Relaxed point defects in BeTe (F-43m)

Each is one defect in a periodic cell, named by the atoms that it adds and removes. Nearby atoms may have rearranged, and its site needn't be the most stable one. Unless it was free, the lattice is the bulk crystal's, which may come from another functional.

Bi in place of one Te atom (Be64BiTe63, atomic moments summing to 0.7 μB), relaxed in r2SCAN:
128
Lattice="-11.3166 0 11.3166 0 11.3166 11.3166 -11.3166 11.3166 0" pbc="T T T"
Be -5.657 5.657 0
Be -8.487 8.486 0
Be -11.316 8.487 2.83
Be -5.651 8.477 2.83
Be -8.453 11.283 2.867
Te -4.24 4.241 4.243
Te -7.073 7.066 4.243
Te -12.697 12.723 4.21
Te -9.892 9.877 4.26
Be -2.818 2.835 5.647
Be -11.316 5.657 5.659
Be -5.659 5.656 5.658
Be -14.147 8.489 5.66
Be -8.486 8.476 5.667
Be -2.83 8.489 5.659
Be -11.297 11.311 5.653
Be -8.48 14.137 5.658
Te -7.074 4.241 7.076
Te -9.901 7.072 7.075
Te -4.244 7.066 7.072
Te -12.729 9.909 7.068
Te -7.072 9.9 7.076
Te -15.56 12.73 7.073
Te -9.899 12.732 7.077
Te -12.731 15.558 7.069
Be -5.669 2.835 8.499
Be -14.145 5.655 8.488
Be -8.49 5.668 8.481
Be -16.972 8.489 8.486
Be -11.317 8.489 8.483
Be -5.657 8.489 8.487
Be -14.146 11.312 8.488
Be -8.485 11.313 8.49
Be -11.317 14.142 8.487
Be -14.145 16.974 8.488
Be -8.487 16.974 8.487
Be -11.317 19.793 8.48
Te -9.915 4.264 9.891
Te -12.734 7.081 9.899
Te -7.071 7.07 9.901
Te -15.566 9.91 9.905
Te -9.905 9.901 9.903
Te -4.246 9.901 9.902
Te -18.425 12.722 9.935
Te -12.735 12.729 9.899
Te -7.072 12.733 9.901
Te -15.563 15.558 9.902
Te -9.902 15.557 9.899
Te -12.731 18.383 9.902
Be -8.481 2.94 11.306
Be -11.32 5.676 11.313
Be -5.653 5.666 11.319
Be -14.15 8.489 11.316
Be -8.485 8.488 11.314
Be -16.981 11.313 11.336
Be -11.317 11.316 11.316
Be -5.66 11.314 11.315
Be -0.032 11.283 11.278
Be -14.146 14.142 11.317
Be -8.487 14.144 11.316
Be -2.826 14.137 11.31
Be -11.314 16.97 11.318
Be -14.152 19.794 11.316
Te -12.739 4.263 12.718
Te -15.558 7.072 12.731
Te -9.902 7.081 12.73
Te -18.374 9.879 12.74
Te -12.73 9.9 12.728
Te -7.073 9.9 12.734
Bi -21.219 12.643 12.732
Te -15.555 12.731 12.735
Te -9.902 12.73 12.731
Te -4.247 12.732 12.727
Te -18.383 15.58 12.745
Te -12.734 15.557 12.731
Te -7.069 15.557 12.731
Te -15.563 18.388 12.731
Te -9.902 18.389 12.731
Te -12.746 21.196 12.722
Be -14.151 5.667 14.143
Be -11.318 8.488 14.148
Be -14.142 11.312 14.148
Be -8.486 11.316 14.147
Be -2.823 11.313 14.127
Be -11.317 14.145 14.146
Be -5.657 14.141 14.146
Be -14.146 16.974 14.146
Be -8.489 16.97 14.144
Be -16.97 19.806 14.146
Be -11.321 2.941 14.155
Be -8.484 5.679 14.15
Be -16.976 14.136 14.152
Te -12.733 7.071 15.562
Te -15.559 9.901 15.561
Te -9.9 9.901 15.56
Te -18.373 12.724 15.578
Te -12.732 12.734 15.561
Te -7.069 12.729 15.564
Te -21.204 15.581 15.571
Te -15.56 15.559 15.558
Te -9.901 15.557 15.563
Te -18.385 18.398 15.564
Te -12.736 18.389 15.564
Te -15.554 21.226 15.558
Be -11.314 5.668 16.981
Be -16.968 11.321 16.982
Be -11.318 11.313 16.973
Be -14.148 14.145 16.978
Be -8.487 14.142 16.976
Be -16.975 16.971 16.975
Be -19.803 19.806 16.979
Be -16.974 22.629 16.975
Te -12.731 9.9 18.387
Te -15.56 12.73 18.389
Te -9.906 12.733 18.386
Te -18.39 15.56 18.39
Te -12.73 15.561 18.388
Te -21.219 18.388 18.387
Te -15.56 18.387 18.389
Te -18.39 21.225 18.394
Be -14.152 11.321 19.797
Be -8.506 11.311 19.808
Be -16.972 14.145 19.802
Be -11.324 14.137 19.805
Te -12.748 12.723 21.201
Te -15.56 15.56 21.22
Te -18.385 18.39 21.214
Te -21.228 21.194 21.201
